Relaxed structures from a DFT study of CH2CN adsorbed on Ni(111)

They can include metastable forms and reference structures, such as a clean host or a free molecule. Learned potentials proposed many of the starting structures, and made any amorphous part.

A slab (C2H2NNi64, net moment 38.8 μB), relaxed in rev-vdW-DF2 with the first 32 atoms held:
69
Lattice="9.8909 0 0 -4.9455 8.5658 0 0 0 22.5" pbc="T T F"
Ni 0 0 6
Ni 2.473 0 6
Ni 4.946 0 6
Ni 7.418 0 6
Ni -1.236 2.141 6
Ni 1.236 2.141 6
Ni 3.709 2.141 6
Ni 6.182 2.141 6
Ni -2.473 4.283 6
Ni 0 4.283 6
Ni 2.473 4.283 6
Ni 4.946 4.283 6
Ni -3.709 6.424 6
Ni -1.236 6.424 6
Ni 1.236 6.424 6
Ni 3.709 6.424 6
Ni 0 1.428 8.019
Ni 2.473 1.428 8.019
Ni 4.946 1.428 8.019
Ni 7.418 1.428 8.019
Ni -1.236 3.569 8.019
Ni 1.236 3.569 8.019
Ni 3.709 3.569 8.019
Ni 6.182 3.569 8.019
Ni -2.473 5.71 8.019
Ni 0 5.71 8.019
Ni 2.473 5.71 8.019
Ni 4.946 5.71 8.019
Ni -3.709 7.852 8.019
Ni -1.236 7.852 8.019
Ni 1.236 7.852 8.019
Ni 3.709 7.852 8.019
Ni 1.24 0.708 10.027
Ni 3.712 0.704 10.032
Ni 6.187 0.719 10.02
Ni 8.661 0.706 10.032
Ni 4.95 2.862 10.022
Ni 7.423 2.862 10.022
Ni -1.231 4.989 10.024
Ni 1.242 4.991 10.027
Ni 3.715 4.99 10.023
Ni -2.473 7.135 10.046
Ni 0.004 7.136 10.022
Ni 2.479 7.137 10.022
Ni 4.957 7.136 10.045
Ni 0.018 2.841 10.054
Ni 2.465 2.84 10.053
Ni 6.188 5.021 10.054
Ni 6.189 2.146 12.022
Ni 3.762 2.162 12.012
Ni 8.618 2.164 12.013
Ni -2.462 4.284 12.028
Ni 0.014 4.276 12.025
Ni 2.477 4.275 12.024
Ni 4.951 4.285 12.026
Ni -1.185 6.4 12.004
Ni 1.244 6.414 12.027
Ni 3.675 6.401 12
Ni 0.035 8.559 12.016
Ni 2.45 8.563 12.015
Ni 2.564 0.007 12.059
Ni 9.811 0.004 12.069
Ni 1.245 2.141 12.157
Ni 6.198 6.391 12.192
N 1.276 0.697 13.41
C -3.773 7.983 13.511
C -3.718 6.727 14.168
H 5.254 6.355 14.629
H -2.792 6.472 14.694

A slab (C2H2NNi64, net moment 38.8 μB), relaxed in rev-vdW-DF2 with the first 32 atoms held:
69
Lattice="9.8909 0 0 -4.9455 8.5658 0 0 0 22.5" pbc="T T F"
Ni 0 0 6
Ni 2.473 0 6
Ni 4.946 0 6
Ni 7.418 0 6
Ni -1.236 2.141 6
Ni 1.236 2.141 6
Ni 3.709 2.141 6
Ni 6.182 2.141 6
Ni -2.473 4.283 6
Ni 0 4.283 6
Ni 2.473 4.283 6
Ni 4.946 4.283 6
Ni -3.709 6.424 6
Ni -1.236 6.424 6
Ni 1.236 6.424 6
Ni 3.709 6.424 6
Ni 0 1.428 8.019
Ni 2.473 1.428 8.019
Ni 4.946 1.428 8.019
Ni 7.418 1.428 8.019
Ni -1.236 3.569 8.019
Ni 1.236 3.569 8.019
Ni 3.709 3.569 8.019
Ni 6.182 3.569 8.019
Ni -2.473 5.71 8.019
Ni 0 5.71 8.019
Ni 2.473 5.71 8.019
Ni 4.946 5.71 8.019
Ni -3.709 7.852 8.019
Ni -1.236 7.852 8.019
Ni 1.236 7.852 8.019
Ni 3.709 7.852 8.019
Ni 1.248 0.705 10.02
Ni 6.186 0.707 10.037
Ni 8.654 0.706 10.034
Ni 0.011 2.848 10.019
Ni 2.485 2.849 10.02
Ni 4.947 2.858 10.028
Ni 7.425 2.85 10.025
Ni -1.229 4.994 10.025
Ni 1.242 5.002 10.035
Ni 3.712 5.013 10.05
Ni 6.184 4.996 10.029
Ni -2.474 7.135 10.028
Ni 0.008 7.139 10.037
Ni 2.479 7.133 10.034
Ni 4.934 7.128 10.049
Ni 3.74 0.696 10.064
Ni 0.048 0.018 12.005
Ni 7.479 0.062 12.05
Ni 1.25 2.132 12.023
Ni 3.716 2.137 12.026
Ni -1.213 2.159 12.016
Ni 6.188 2.188 12.012
Ni -0.007 4.248 12.018
Ni 2.481 4.229 12.003
Ni -2.468 4.28 12.028
Ni 4.951 4.282 12.03
Ni -3.704 6.42 12.032
Ni -1.273 6.397 12.011
Ni -2.464 8.561 12.026
Ni 4.934 0.009 12.143
Ni 1.21 6.329 12.059
Ni 3.741 6.413 12.197
N 1.251 7.87 13.376
C 2.307 7.146 13.508
C 3.419 6.577 14.176
H 3.281 5.597 14.641
H 4.099 7.257 14.7

A slab (C2H2NNi64, net moment 38.8 μB), relaxed in rev-vdW-DF2 with the first 32 atoms held:
69
Lattice="9.8909 0 0 -4.9455 8.5658 0 0 0 22.5" pbc="T T F"
Ni 0 0 6
Ni 2.473 0 6
Ni 4.946 0 6
Ni 7.418 0 6
Ni -1.236 2.141 6
Ni 1.236 2.141 6
Ni 3.709 2.141 6
Ni 6.182 2.141 6
Ni -2.473 4.283 6
Ni 0 4.283 6
Ni 2.473 4.283 6
Ni 4.946 4.283 6
Ni -3.709 6.424 6
Ni -1.236 6.424 6
Ni 1.236 6.424 6
Ni 3.709 6.424 6
Ni 0 1.428 8.019
Ni 2.473 1.428 8.019
Ni 4.946 1.428 8.019
Ni 7.418 1.428 8.019
Ni -1.236 3.569 8.019
Ni 1.236 3.569 8.019
Ni 3.709 3.569 8.019
Ni 6.182 3.569 8.019
Ni -2.473 5.71 8.019
Ni 0 5.71 8.019
Ni 2.473 5.71 8.019
Ni 4.946 5.71 8.019
Ni -3.709 7.852 8.019
Ni -1.236 7.852 8.019
Ni 1.236 7.852 8.019
Ni 3.709 7.852 8.019
Ni 1.245 0.712 10.027
Ni 6.193 0.717 10.032
Ni 8.659 0.712 10.022
Ni 0.01 2.854 10.024
Ni 4.953 2.856 10.027
Ni 7.421 2.858 10.046
Ni 1.234 4.989 10.022
Ni 3.72 4.996 10.032
Ni 6.19 4.988 10.045
Ni -2.463 7.137 10.023
Ni -0.003 7.131 10.022
Ni 2.471 7.132 10.02
Ni 4.95 7.133 10.022
Ni 3.719 0.729 10.053
Ni 2.494 2.847 10.054
Ni -1.254 4.979 10.054
Ni 0.013 -0.001 12.027
Ni 2.482 0.002 12.024
Ni -1.189 2.11 12.004
Ni 1.25 2.134 12.025
Ni 0.005 4.274 12.028
Ni 2.435 4.304 12.013
Ni -1.236 6.419 12.026
Ni 1.237 6.417 12.022
Ni 3.7 6.447 12.015
Ni -3.706 6.467 12
Ni 0.009 8.51 12.012
Ni 2.496 8.54 12.016
Ni 6.222 2.061 12.059
Ni 4.902 4.352 12.069
Ni 3.715 2.136 12.157
Ni -2.435 4.286 12.191
N 4.983 2.832 13.41
C 6.037 3.565 13.511
C 7.153 4.142 14.168
H -2.87 5.126 14.628
H 7.835 3.466 14.694
